Relaxed structures: YLuS3

One point defect at a time was put into YLuS3: Lu interstitial; He interstitial. The perfect cell has 30 atoms. Its lattice was held, and the atoms relaxed.

A neutral Lu interstitial in YLuS3 (Cmcm), 30-atom cell, relaxed in r2SCAN:
{"group": "Amm2", "cell": {"a": 9.406, "b": 11.312, "c": 12.402}, "sites": [["Lu", "2a", 0, 0, 0.8426], ["Lu", "4c", 0.2477, 0, 0.3351], ["Lu", "8f", 0.2666, 0.1811, 0.833], ["S", "2a", 0, 0, 0.2386], ["S", "2b", 0.5, 0, 0.4255], ["S", "4c", 0.1907, 0, 0.9799], ["S", "4c", 0.3158, 0, 0.6966], ["S", "4d", 0, 0.1764, 0.7354], ["S", "4e", 0.5, 0.164, 0.9341], ["S", "8f", 0.1816, 0.1662, 0.4761], ["S", "8f", 0.3194, 0.1646, 0.1874], ["Y", "2a", 0, 0, 0.5692], ["Y", "2b", 0.5, 0, 0.0936], ["Y", "4d", 0, 0.167, 0.0812], ["Y", "4e", 0.5, 0.1634, 0.5855]]}

A neutral Lu interstitial in YLuS3 (Cmcm), 30-atom cell, relaxed in PBEsol:
{"group": "Amm2", "cell": {"a": 9.281, "b": 11.195, "c": 12.251}, "sites": [["Lu", "2a", 0, 0, 0.8455], ["Lu", "4c", 0.2475, 0, 0.335], ["Lu", "8f", 0.2659, 0.181, 0.8324], ["S", "2a", 0, 0, 0.2386], ["S", "2b", 0.5, 0, 0.4241], ["S", "4c", 0.1941, 0, 0.9828], ["S", "4c", 0.3143, 0, 0.6945], ["S", "4d", 0, 0.1767, 0.7359], ["S", "4e", 0.5, 0.1629, 0.9338], ["S", "8f", 0.1822, 0.1661, 0.4776], ["S", "8f", 0.3182, 0.1647, 0.1856], ["Y", "2a", 0, 0, 0.5708], ["Y", "2b", 0.5, 0, 0.0934], ["Y", "4d", 0, 0.1668, 0.0811], ["Y", "4e", 0.5, 0.1637, 0.5848]]}

A neutral He interstitial in YLuS3 (Cmcm), 30-atom cell, relaxed in r2SCAN:
{"group": "Amm2", "cell": {"a": 9.406, "b": 11.312, "c": 12.402}, "sites": [["He", "2a", 0, 0, 0.8488], ["Lu", "4c", 0.2503, 0, 0.333], ["Lu", "8f", 0.251, 0.1682, 0.8331], ["S", "2a", 0, 0, 0.2397], ["S", "2b", 0.5, 0, 0.4276], ["S", "4c", 0.1937, 0, 0.9827], ["S", "4c", 0.3168, 0, 0.6906], ["S", "4d", 0, 0.1741, 0.736], ["S", "4e", 0.5, 0.1681, 0.9263], ["S", "8f", 0.1814, 0.1666, 0.4765], ["S", "8f", 0.3203, 0.167, 0.1908], ["Y", "2a", 0, 0, 0.584], ["Y", "2b", 0.5, 0, 0.0813], ["Y", "4d", 0, 0.1645, 0.0824], ["Y", "4e", 0.5, 0.1667, 0.5828]]}

A neutral He interstitial in YLuS3 (Cmcm), 30-atom cell, relaxed in PBEsol:
{"group": "Amm2", "cell": {"a": 9.281, "b": 11.195, "c": 12.251}, "sites": [["He", "2a", 0, 0, 0.8504], ["Lu", "4c", 0.2502, 0, 0.3331], ["Lu", "8f", 0.251, 0.1681, 0.833], ["S", "2a", 0, 0, 0.24], ["S", "2b", 0.5, 0, 0.4269], ["S", "4c", 0.1955, 0, 0.9843], ["S", "4c", 0.316, 0, 0.6889], ["S", "4d", 0, 0.1742, 0.7366], ["S", "4e", 0.5, 0.168, 0.9258], ["S", "8f", 0.1823, 0.1666, 0.478], ["S", "8f", 0.3193, 0.1669, 0.1892], ["Y", "2a", 0, 0, 0.5844], ["Y", "2b", 0.5, 0, 0.0814], ["Y", "4d", 0, 0.1644, 0.0823], ["Y", "4e", 0.5, 0.1667, 0.5825]]}
